Relaxed structures: Fm-3m SrO(100) on I4/mmm Ca4P2O(001)

8 cells of SrO(100) on 5 of Ca4P2O(001), with [010] along [2-10]; the film is strained by −2.7% and −2.7% in the plane and +1.6% along its normal. The learned potential PET-MAD placed the film on the substrate, for up to three pairs of terminations. DFT then relaxed up to 6 Å on each side of the interface, with the rest of the substrate held and the rest of the film rigid, and the same atoms of each slab alone.

The interface (60 Ca, 71 O, 30 P and 56 Sr atoms), relaxed in r2SCAN+rVV10:
217
Lattice="4.4829 8.9659 0 -8.9659 4.4829 0 0 0 51.84" pbc="T T F"
Ca 0.003 0.005 6.664
Ca -4.48 4.488 6.664
Ca 0.002 4.488 6.664
Ca -4.48 8.971 6.664
Ca 0.003 8.971 6.664
P -2.247 2.239 7.113
P -6.73 6.722 7.113
P -2.247 6.722 7.113
P 2.236 6.722 7.113
P -2.247 11.205 7.113
O -4.484 4.481 9.133
O -0.001 4.481 9.133
O -4.484 8.964 9.133
O -0.001 8.964 9.133
O 4.482 8.964 9.133
Ca -0.003 2.241 9.177
Ca -6.727 4.482 9.174
Ca -2.244 4.482 9.174
Ca 2.239 4.482 9.174
Ca -4.486 6.724 9.177
Ca -0.003 6.724 9.177
Ca -2.244 8.965 9.174
Ca 2.239 8.965 9.174
Ca -4.486 11.207 9.177
Ca -0.003 11.207 9.177
P -2.241 2.241 11.234
P -6.724 6.724 11.234
P -2.241 6.724 11.234
P 2.241 6.724 11.234
P -2.241 11.207 11.234
Ca 0 0 11.793
Ca -4.483 4.483 11.793
Ca 0 4.483 11.793
Ca -4.483 8.966 11.793
Ca 0 8.966 11.793
Ca -2.241 2.241 14.097
Ca -6.724 6.724 14.097
Ca -2.241 6.724 14.097
Ca 2.241 6.724 14.097
Ca -2.241 11.207 14.097
P 0 0 14.656
P -4.483 4.483 14.656
P 0 4.483 14.656
P -4.483 8.966 14.656
P 0 8.966 14.656
Ca -4.483 2.241 16.697
O -2.241 2.241 16.697
Ca 0 2.241 16.697
Ca -6.724 4.483 16.697
Ca -2.241 4.483 16.697
Ca 2.241 4.483 16.697
O -6.724 6.724 16.697
Ca -4.483 6.724 16.697
O -2.241 6.724 16.697
Ca 0 6.724 16.697
O 2.241 6.724 16.697
Ca -2.242 8.966 16.697
Ca 2.241 8.966 16.697
Ca -4.483 11.207 16.697
O -2.241 11.207 16.697
P 0 0 18.738
P -4.483 4.483 18.738
P 0 4.483 18.738
P -4.483 8.966 18.738
P 0 8.966 18.738
Ca -2.241 2.241 19.297
Ca -6.724 6.724 19.297
Ca -2.241 6.724 19.297
Ca 2.241 6.724 19.297
Ca -2.241 11.207 19.297
Ca 0 0 21.601
Ca -4.483 4.483 21.601
Ca 0 4.483 21.601
Ca -4.483 8.966 21.601
Ca 0 8.966 21.601
P -2.241 2.241 22.16
P -6.724 6.724 22.16
P -2.241 6.724 22.16
P 2.241 6.724 22.16
P -2.241 11.207 22.16
O 0.013 0.033 24.127
Ca 0.011 2.273 24.122
Ca -2.281 4.501 24.12
O 0.03 8.942 24.131
Ca 2.269 8.954 24.113
Ca -0.019 11.172 24.113
O -4.508 4.449 24.158
Ca -6.732 4.487 24.247
O -0.038 4.497 24.16
Ca 0.008 6.717 24.246
Ca -2.204 8.925 24.213
Ca -4.463 11.246 24.211
Ca 2.203 4.501 24.295
Ca -4.521 6.687 24.296
O -4.481 8.967 24.298
P -2.273 2.231 26.143
P -2.28 6.695 26.31
P -6.8 6.764 26.32
P 2.338 6.8 26.291
P -2.199 11.12 26.281
Ca -4.396 9.054 26.564
Ca -0.048 0.421 26.838
Ca 0.407 8.926 26.826
Ca -4.543 3.983 26.85
Ca -0.515 4.461 26.859
O -0.132 0.881 29.134
O -4.524 3.498 29.136
O -1.035 4.389 29.143
O 0.834 8.961 29.123
Sr -2.333 2.19 29.263
Sr 1.209 3.207 29.401
Sr -3.379 5.75 29.405
Sr 3.158 7.598 29.379
Sr -1.419 10.119 29.385
Sr -6.819 4.419 29.475
Sr -0.122 6.683 29.477
O 2.084 5.449 29.797
O -5.61 6.623 29.821
O -2.348 7.913 29.8
Sr -4.623 8.897 29.831
O -3.589 11.152 29.772
O -2.348 2.184 31.943
Sr -0.131 1.029 32.047
Sr -4.568 3.336 32.046
Sr -1.197 4.405 32.045
Sr 0.98 8.933 32.049
O 0.979 3.233 32.109
O -6.836 4.415 32.077
O -3.399 5.517 32.104
O -0.118 6.675 32.078
O 3.182 7.819 32.108
O -1.199 10.102 32.102
Sr 2.09 5.538 32.185
Sr -5.704 6.627 32.197
Sr -2.324 7.807 32.187
O -4.605 8.908 32.225
Sr -3.49 11.179 32.174
O -0.113 1.063 34.729
Sr -2.354 2.184 34.729
O -4.596 3.304 34.729
Sr 1.008 3.304 34.729
Sr -6.837 4.425 34.729
O -1.234 4.425 34.729
Sr -3.475 5.546 34.729
O 2.129 5.546 34.729
O -5.717 6.667 34.729
Sr -0.113 6.667 34.729
O -2.354 7.787 34.729
Sr 3.249 7.787 34.729
Sr -4.596 8.908 34.729
O 1.008 8.908 34.729
Sr -1.234 10.029 34.729
O -3.475 11.149 34.729
Sr -0.113 1.063 37.345
O -2.354 2.184 37.345
Sr -4.596 3.304 37.345
O 1.008 3.304 37.345
O -6.837 4.425 37.345
Sr -1.234 4.425 37.345
O -3.475 5.546 37.345
Sr 2.129 5.546 37.345
Sr -5.717 6.667 37.345
O -0.113 6.667 37.345
Sr -2.354 7.787 37.345
O 3.249 7.787 37.345
O -4.596 8.908 37.345
Sr 1.008 8.908 37.345
O -1.234 10.029 37.345
Sr -3.475 11.149 37.345
O -0.113 1.063 39.962
Sr -2.354 2.184 39.962
O -4.596 3.304 39.962
Sr 1.008 3.304 39.962
Sr -6.837 4.425 39.962
O -1.234 4.425 39.962
Sr -3.475 5.546 39.962
O 2.129 5.546 39.962
O -5.717 6.667 39.962
Sr -0.113 6.667 39.962
O -2.354 7.787 39.962
Sr 3.249 7.787 39.962
Sr -4.596 8.908 39.962
O 1.008 8.908 39.962
Sr -1.234 10.029 39.962
O -3.475 11.149 39.962
Sr -0.114 1.063 42.578
O -2.355 2.185 42.572
Sr -4.596 3.305 42.578
O 1.007 3.305 42.572
O -6.838 4.426 42.572
Sr -1.234 4.425 42.578
O -3.476 5.547 42.572
Sr 2.128 5.546 42.578
Sr -5.717 6.667 42.578
O -0.114 6.668 42.572
Sr -2.355 7.788 42.578
O 3.248 7.788 42.572
O -4.597 8.909 42.572
Sr 1.007 8.908 42.578
O -1.235 10.03 42.572
Sr -3.476 11.15 42.578
O -0.114 1.059 45.09
O -4.597 3.301 45.09
O -1.234 4.421 45.09
O 2.128 5.542 45.09
O -5.717 6.663 45.09
O -2.355 7.784 45.09
O 1.007 8.904 45.09
O -3.476 11.146 45.09
Sr -2.355 2.182 45.175
Sr 1.007 3.303 45.175
Sr -6.838 4.424 45.175
Sr -3.476 5.544 45.175
Sr -0.113 6.665 45.175
Sr 3.249 7.786 45.175
Sr -4.596 8.906 45.175
Sr -1.234 10.027 45.175

The strained slab of Fm-3m SrO(100) alone (56 O and 56 Sr atoms), relaxed in r2SCAN+rVV10:
112
Lattice="4.4829 8.9659 0 -8.9659 4.4829 0 0 0 28.8" pbc="T T F"
Sr -2.373 2.171 6.592
Sr 0.99 3.292 6.594
Sr -6.855 4.413 6.592
Sr -3.493 5.533 6.593
Sr -0.131 6.654 6.593
Sr 3.231 7.775 6.594
Sr -4.614 8.895 6.593
Sr -1.252 10.016 6.592
O -0.131 1.05 6.66
O -4.614 3.291 6.659
O -1.252 4.412 6.66
O 2.111 5.532 6.66
O -5.735 6.653 6.66
O -2.372 7.774 6.66
O 0.99 8.895 6.66
O -3.493 11.136 6.66
Sr -0.131 1.05 9.181
O -2.372 2.171 9.153
Sr -4.614 3.292 9.18
O 0.99 3.292 9.153
O -6.855 4.413 9.153
Sr -1.252 4.413 9.181
O -3.493 5.534 9.153
Sr 2.111 5.534 9.181
Sr -5.734 6.654 9.181
O -0.131 6.654 9.153
Sr -2.372 7.775 9.18
O 3.231 7.775 9.153
O -4.614 8.896 9.153
Sr 0.99 8.896 9.18
O -1.252 10.017 9.153
Sr -3.493 11.137 9.18
O -0.13 1.051 11.785
Sr -2.372 2.172 11.785
O -4.613 3.292 11.785
Sr 0.99 3.292 11.785
Sr -6.855 4.413 11.785
O -1.251 4.413 11.785
Sr -3.492 5.534 11.785
O 2.111 5.534 11.785
O -5.734 6.655 11.785
Sr -0.13 6.655 11.785
O -2.372 7.775 11.785
Sr 3.232 7.775 11.785
Sr -4.613 8.896 11.785
O 0.991 8.896 11.785
Sr -1.251 10.017 11.785
O -3.492 11.138 11.785
Sr -0.13 1.051 14.401
O -2.372 2.172 14.401
Sr -4.613 3.292 14.401
O 0.99 3.292 14.401
O -6.855 4.413 14.401
Sr -1.251 4.413 14.401
O -3.492 5.534 14.401
Sr 2.111 5.534 14.401
Sr -5.734 6.655 14.401
O -0.13 6.655 14.401
Sr -2.372 7.775 14.401
O 3.232 7.775 14.401
O -4.613 8.896 14.401
Sr 0.991 8.896 14.401
O -1.251 10.017 14.401
Sr -3.492 11.138 14.401
O -0.13 1.051 17.018
Sr -2.372 2.172 17.018
O -4.613 3.292 17.018
Sr 0.99 3.292 17.018
Sr -6.855 4.413 17.018
O -1.251 4.413 17.018
Sr -3.492 5.534 17.018
O 2.111 5.534 17.018
O -5.734 6.655 17.018
Sr -0.13 6.655 17.018
O -2.372 7.775 17.018
Sr 3.232 7.775 17.018
Sr -4.613 8.896 17.018
O 0.991 8.896 17.018
Sr -1.251 10.017 17.018
O -3.492 11.138 17.018
Sr -0.131 1.051 19.634
O -2.373 2.173 19.628
Sr -4.614 3.293 19.634
O 0.99 3.293 19.628
O -6.856 4.414 19.628
Sr -1.252 4.413 19.634
O -3.493 5.535 19.628
Sr 2.111 5.534 19.634
Sr -5.734 6.655 19.634
O -0.131 6.656 19.628
Sr -2.372 7.776 19.634
O 3.231 7.776 19.628
O -4.614 8.897 19.628
Sr 0.99 8.896 19.634
O -1.252 10.018 19.628
Sr -3.493 11.138 19.634
O -0.131 1.047 22.146
O -4.614 3.289 22.146
O -1.252 4.409 22.146
O 2.111 5.53 22.146
O -5.735 6.651 22.146
O -2.372 7.772 22.146
O 0.99 8.892 22.146
O -3.493 11.134 22.146
Sr -2.372 2.17 22.231
Sr 0.99 3.291 22.231
Sr -6.855 4.412 22.231
Sr -3.493 5.532 22.231
Sr -0.131 6.653 22.231
Sr 3.231 7.774 22.231
Sr -4.614 8.895 22.231
Sr -1.252 10.015 22.231
